Relaxed structures from a DFT study of HCN adsorbed on Si-terminated tetragonal MoSi2(112) precovered with 16.9 Si per nm²

They can include metastable forms and reference structures, such as a clean host or a free molecule. Learned potentials proposed many of the starting structures, and made any amorphous part.

A slab (CHMo24NSi81), relaxed in rev-vdW-DF2 with the first 48 atoms held:
108
Lattice="12.8556 0 0 -3.222 9.6417 0 0 0 27.5" pbc="T T F"
Si 3.178 3.18 6
Si 9.606 3.18 6
Si -0.039 6.394 6
Si 6.389 6.394 6
Si 3.172 9.608 6
Si 9.6 9.608 6
Si 5.609 2.397 6.673
Si 12.036 2.397 6.673
Si 2.392 5.611 6.673
Si 8.82 5.611 6.673
Si -0.825 8.825 6.673
Si 5.603 8.825 6.673
Mo 1.581 1.583 7.321
Mo 8.009 1.583 7.321
Mo 4.793 4.797 7.321
Mo 11.22 4.797 7.321
Mo 1.576 8.011 7.321
Mo 8.004 8.011 7.321
Si 3.982 0.769 7.968
Si 10.41 0.769 7.968
Si 0.765 3.983 7.968
Si 7.193 3.983 7.968
Si 3.977 7.197 7.968
Si 10.404 7.197 7.968
Si 3.196 3.199 8.641
Si 9.624 3.199 8.641
Si -0.02 6.413 8.641
Si 6.407 6.413 8.641
Si 3.191 9.627 8.641
Si 9.619 9.627 8.641
Mo 5.597 2.385 9.289
Mo 12.024 2.385 9.289
Mo 2.38 5.599 9.289
Mo 8.808 5.599 9.289
Mo -0.836 8.813 9.289
Mo 5.591 8.813 9.289
Si 1.57 1.571 9.937
Si 7.997 1.571 9.937
Si 4.781 4.785 9.937
Si 11.209 4.785 9.937
Si 1.564 7.999 9.937
Si 7.992 7.999 9.937
Si 4 0.787 10.609
Si 10.428 0.787 10.609
Si 0.784 4.001 10.609
Si 7.212 4.001 10.609
Si 3.995 7.215 10.609
Si 10.423 7.215 10.609
Mo 3.186 3.187 11.305
Mo 9.599 3.178 11.291
Mo -0.004 6.382 11.311
Mo 6.413 6.421 11.319
Mo 3.162 9.621 11.271
Mo 9.623 9.637 11.281
Si 5.578 2.406 11.88
Si 12.009 2.412 11.896
Si 2.382 5.607 11.896
Si -0.802 8.783 11.901
Si 5.589 8.822 11.921
Si 8.842 5.577 11.988
Si 1.611 1.596 12.507
Si 1.636 7.975 12.53
Si 8.011 8.085 12.469
Si 7.988 1.59 12.6
Si 4.787 4.826 12.632
Si 11.16 4.788 12.726
Mo 10.389 0.842 13.234
Mo 7.115 3.968 13.225
Mo -2.343 7.26 13.205
Mo 4.012 7.253 13.201
Mo 4.064 0.724 13.296
Mo 0.807 3.934 13.303
Si 6.791 6.393 13.813
Si 3.188 9.526 13.768
Si 9.464 9.551 13.816
Si 3.216 3.144 13.863
Si 9.445 3.185 13.865
Si 0.055 6.413 13.878
Si 2.804 5.383 14.474
Si -1.165 9.283 14.49
Si 6.016 2.091 14.58
Si 11.617 2.944 14.575
Si 5.422 9.399 14.7
Si 8.749 7.352 15.023
Si 1.098 8.377 15.146
Si 1.158 2.062 15.161
Si 6.045 4.643 15.467
Si 11.093 0.054 15.617
Si 5.395 6.942 15.626
Si -1.663 6.479 15.671
Si 3.468 1.597 15.822
Si 0.397 4.862 15.843
Si 8.223 3.897 15.909
Si 3.168 7.58 16.05
Si 4.156 3.78 16.67
Si -0.85 8.518 16.685
Si 7.018 2.039 16.782
Si 11.652 3.461 16.93
Si 2.441 5.47 16.934
Si 4.499 9.457 16.945
Si -0.278 1.273 16.97
Si 9.856 5.124 17.093
Si 6.616 8.326 17.1
Si 8.898 7.36 17.458
N 6.176 2.575 18.238
C 5.103 3.263 18.29
Si -2.507 9.144 18.346
H 4.698 3.543 19.283

A slab (CHMo24NSi81), relaxed in rev-vdW-DF2 with the first 48 atoms held:
108
Lattice="12.8556 0 0 -3.222 9.6417 0 0 0 27.5" pbc="T T F"
Si 3.178 3.18 6
Si 9.606 3.18 6
Si -0.039 6.394 6
Si 6.389 6.394 6
Si 3.172 9.608 6
Si 9.6 9.608 6
Si 5.609 2.397 6.673
Si 12.036 2.397 6.673
Si 2.392 5.611 6.673
Si 8.82 5.611 6.673
Si -0.825 8.825 6.673
Si 5.603 8.825 6.673
Mo 1.581 1.583 7.321
Mo 8.009 1.583 7.321
Mo 4.793 4.797 7.321
Mo 11.22 4.797 7.321
Mo 1.576 8.011 7.321
Mo 8.004 8.011 7.321
Si 3.982 0.769 7.968
Si 10.41 0.769 7.968
Si 0.765 3.983 7.968
Si 7.193 3.983 7.968
Si 3.977 7.197 7.968
Si 10.404 7.197 7.968
Si 3.196 3.199 8.641
Si 9.624 3.199 8.641
Si -0.02 6.413 8.641
Si 6.407 6.413 8.641
Si 3.191 9.627 8.641
Si 9.619 9.627 8.641
Mo 5.597 2.385 9.289
Mo 12.024 2.385 9.289
Mo 2.38 5.599 9.289
Mo 8.808 5.599 9.289
Mo -0.836 8.813 9.289
Mo 5.591 8.813 9.289
Si 1.57 1.571 9.937
Si 7.997 1.571 9.937
Si 4.781 4.785 9.937
Si 11.209 4.785 9.937
Si 1.564 7.999 9.937
Si 7.992 7.999 9.937
Si 4 0.787 10.609
Si 10.428 0.787 10.609
Si 0.784 4.001 10.609
Si 7.212 4.001 10.609
Si 3.995 7.215 10.609
Si 10.423 7.215 10.609
Mo 3.185 3.188 11.307
Mo 9.6 3.178 11.287
Mo -0.004 6.383 11.31
Mo 6.415 6.42 11.315
Mo 3.162 9.623 11.276
Mo 9.623 9.636 11.28
Si 5.576 2.406 11.884
Si 12.009 2.41 11.895
Si 2.383 5.608 11.896
Si -0.802 8.783 11.902
Si 5.59 8.822 11.921
Si 8.842 5.577 11.988
Si 1.61 1.596 12.506
Si 1.636 7.975 12.531
Si 8.011 8.084 12.47
Si 7.99 1.592 12.603
Si 4.789 4.827 12.625
Si 11.16 4.787 12.723
Mo 10.389 0.841 13.231
Mo 7.116 3.966 13.223
Mo -2.342 7.259 13.207
Mo 4.013 7.252 13.193
Mo 4.064 0.719 13.297
Mo 0.801 3.937 13.297
Si 6.785 6.386 13.81
Si 3.189 9.531 13.773
Si 9.467 9.55 13.816
Si 3.205 3.148 13.87
Si 9.443 3.19 13.861
Si 0.059 6.406 13.877
Si 2.804 5.389 14.476
Si -1.16 9.287 14.489
Si 6.019 2.092 14.605
Si 11.612 2.943 14.572
Si 5.427 9.382 14.696
Si 8.747 7.343 15.017
Si 1.11 8.365 15.137
Si 1.146 2.066 15.154
Si 6.018 4.628 15.463
Si 11.09 0.051 15.613
Si 5.378 6.935 15.615
Si -1.653 6.475 15.675
Si 3.45 1.611 15.808
Si 8.209 3.903 15.899
Si 0.397 4.852 15.85
Si 3.167 7.583 16.092
Si 4.152 3.754 16.715
Si -0.844 8.523 16.681
Si 7.027 2.044 16.794
Si 11.645 3.454 16.928
Si 2.451 5.451 16.928
Si 4.521 9.462 16.946
Si -0.282 1.268 16.967
Si 9.851 5.118 17.084
Si 6.621 8.307 17.086
Si 8.898 7.352 17.45
C 5.958 2.598 18.319
N 4.885 3.287 18.267
Si -2.51 9.137 18.337
H 6.301 2.235 19.309

A slab (CHMo24NSi81), relaxed in rev-vdW-DF2 with the first 48 atoms held:
108
Lattice="12.8556 0 0 -3.222 9.6417 0 0 0 27.5" pbc="T T F"
Si 3.178 3.18 6
Si 9.606 3.18 6
Si -0.039 6.394 6
Si 6.389 6.394 6
Si 3.172 9.608 6
Si 9.6 9.608 6
Si 5.609 2.397 6.673
Si 12.036 2.397 6.673
Si 2.392 5.611 6.673
Si 8.82 5.611 6.673
Si -0.825 8.825 6.673
Si 5.603 8.825 6.673
Mo 1.581 1.583 7.321
Mo 8.009 1.583 7.321
Mo 4.793 4.797 7.321
Mo 11.22 4.797 7.321
Mo 1.576 8.011 7.321
Mo 8.004 8.011 7.321
Si 3.982 0.769 7.968
Si 10.41 0.769 7.968
Si 0.765 3.983 7.968
Si 7.193 3.983 7.968
Si 3.977 7.197 7.968
Si 10.404 7.197 7.968
Si 3.196 3.199 8.641
Si 9.624 3.199 8.641
Si -0.02 6.413 8.641
Si 6.407 6.413 8.641
Si 3.191 9.627 8.641
Si 9.619 9.627 8.641
Mo 5.597 2.385 9.289
Mo 12.024 2.385 9.289
Mo 2.38 5.599 9.289
Mo 8.808 5.599 9.289
Mo -0.836 8.813 9.289
Mo 5.591 8.813 9.289
Si 1.57 1.571 9.937
Si 7.997 1.571 9.937
Si 4.781 4.785 9.937
Si 11.209 4.785 9.937
Si 1.564 7.999 9.937
Si 7.992 7.999 9.937
Si 4 0.787 10.609
Si 10.428 0.787 10.609
Si 0.784 4.001 10.609
Si 7.212 4.001 10.609
Si 3.995 7.215 10.609
Si 10.423 7.215 10.609
Mo 3.175 3.2 11.297
Mo 9.607 3.184 11.277
Mo -0.019 6.384 11.283
Mo 6.421 6.418 11.321
Mo 3.166 9.626 11.251
Mo 9.633 9.636 11.312
Si 5.575 2.418 11.889
Si 12.019 2.403 11.909
Si 2.363 5.593 11.922
Si -0.823 8.803 11.922
Si 5.609 8.806 11.917
Si 8.841 5.584 12.004
Si 1.604 7.998 12.383
Si 1.633 1.593 12.533
Si 8.027 8.082 12.519
Si 8.008 1.586 12.588
Si 4.787 4.845 12.631
Si 11.14 4.776 12.743
Mo 10.398 0.819 13.208
Mo 7.121 3.964 13.216
Mo -2.313 7.268 13.249
Mo 3.938 7.285 13.177
Mo 4.058 0.719 13.251
Mo 0.788 3.947 13.306
Si 3.209 9.626 13.735
Si 3.185 3.235 13.846
Si 9.43 3.135 13.876
Si 0.028 6.353 13.856
Si 6.79 6.384 13.864
Si 9.605 9.603 13.908
Si 5.973 2.134 14.644
Si 11.608 2.969 14.575
Si 2.927 5.456 14.588
Si 5.379 9.267 14.614
Si -0.817 9.037 14.669
Si 1.575 8.066 14.778
Si 8.744 7.359 15.008
Si 1.069 1.965 15.15
Si 5.969 4.579 15.477
Si 5.104 6.795 15.484
Si 3.433 1.694 15.627
Si 7.765 9.595 15.572
Si -1.689 6.384 15.708
Si 8.153 3.745 15.879
Si 0.413 4.89 15.921
Si 6.867 1.995 16.88
Si 11.6 3.468 16.932
Si 2.608 5.357 16.913
Si 2.601 7.784 16.919
Si -1.113 8.386 16.936
Si 4.392 9.397 16.86
Si 12.383 1.239 16.966
Si 4.716 3.192 17.022
Si 6.404 8.146 16.96
Si 9.733 5.046 17.053
Si 8.632 7.21 17.41
N 1.557 8.24 18.226
C 0.303 8.427 18.273
Si -2.93 9.042 18.318
H -0.151 8.646 19.266

A slab (Mo24Si81), relaxed in rev-vdW-DF2 with the first 48 atoms held:
105
Lattice="12.8556 0 0 -3.222 9.6417 0 0 0 27.5" pbc="T T F"
Si 3.178 3.18 6
Si 9.606 3.18 6
Si -0.039 6.394 6
Si 6.389 6.394 6
Si 3.172 9.608 6
Si 9.6 9.608 6
Si 5.609 2.397 6.673
Si 12.036 2.397 6.673
Si 2.392 5.611 6.673
Si 8.82 5.611 6.673
Si -0.825 8.825 6.673
Si 5.603 8.825 6.673
Mo 1.581 1.583 7.321
Mo 8.009 1.583 7.321
Mo 4.793 4.797 7.321
Mo 11.22 4.797 7.321
Mo 1.576 8.011 7.321
Mo 8.004 8.011 7.321
Si 3.982 0.769 7.968
Si 10.41 0.769 7.968
Si 0.765 3.983 7.968
Si 7.193 3.983 7.968
Si 3.977 7.197 7.968
Si 10.404 7.197 7.968
Si 3.196 3.199 8.641
Si 9.624 3.199 8.641
Si -0.02 6.413 8.641
Si 6.407 6.413 8.641
Si 3.191 9.627 8.641
Si 9.619 9.627 8.641
Mo 5.597 2.385 9.289
Mo 12.024 2.385 9.289
Mo 2.38 5.599 9.289
Mo 8.808 5.599 9.289
Mo -0.836 8.813 9.289
Mo 5.591 8.813 9.289
Si 1.57 1.571 9.937
Si 7.997 1.571 9.937
Si 4.781 4.785 9.937
Si 11.209 4.785 9.937
Si 1.564 7.999 9.937
Si 7.992 7.999 9.937
Si 4 0.787 10.609
Si 10.428 0.787 10.609
Si 0.784 4.001 10.609
Si 7.212 4.001 10.609
Si 3.995 7.215 10.609
Si 10.423 7.215 10.609
Mo 3.193 3.197 11.321
Mo 9.607 3.175 11.287
Mo -0.008 6.382 11.314
Mo 6.41 6.425 11.311
Mo 3.161 9.615 11.283
Mo 9.622 9.638 11.271
Si 5.578 2.397 11.906
Si 12.012 2.415 11.893
Si 2.381 5.602 11.89
Si -0.807 8.786 11.901
Si 5.588 8.818 11.916
Si 8.838 5.572 11.99
Si 1.606 1.59 12.492
Si 1.627 7.97 12.537
Si 8.013 8.076 12.466
Si 7.994 1.591 12.605
Si 4.808 4.831 12.599
Si 11.153 4.785 12.727
Mo 10.398 0.841 13.212
Mo 7.128 3.966 13.204
Mo 4.011 7.233 13.22
Mo -2.357 7.266 13.201
Mo 4.044 0.721 13.301
Mo 0.822 3.937 13.321
Si 6.759 6.386 13.813
Si 3.172 9.512 13.788
Si 9.45 9.563 13.805
Si 3.196 3.105 13.903
Si 9.446 3.188 13.878
Si 0.026 6.425 13.874
Si 2.734 5.409 14.499
Si -1.184 9.276 14.48
Si 6.127 2.043 14.645
Si 11.625 2.94 14.58
Si 5.483 9.314 14.638
Si 8.711 7.345 15.011
Si 1.047 8.382 15.143
Si 1.132 1.991 15.156
Si 6.085 4.642 15.47
Si 11.068 0.042 15.615
Si 5.362 6.916 15.647
Si -1.719 6.446 15.654
Si 0.363 4.877 15.836
Si 3.447 1.528 15.889
Si 8.175 3.716 15.97
Si 3.146 7.625 16.001
Si 3.949 3.884 16.218
Si -0.925 8.48 16.679
Si 4.446 9.581 16.766
Si 11.623 3.469 16.934
Si -0.321 1.277 16.976
Si 6.696 2.1 17.022
Si 2.374 5.54 16.995
Si 9.779 5.091 17.057
Si 6.524 8.366 17.102
Si 8.818 7.335 17.437
Si -2.576 9.115 18.323
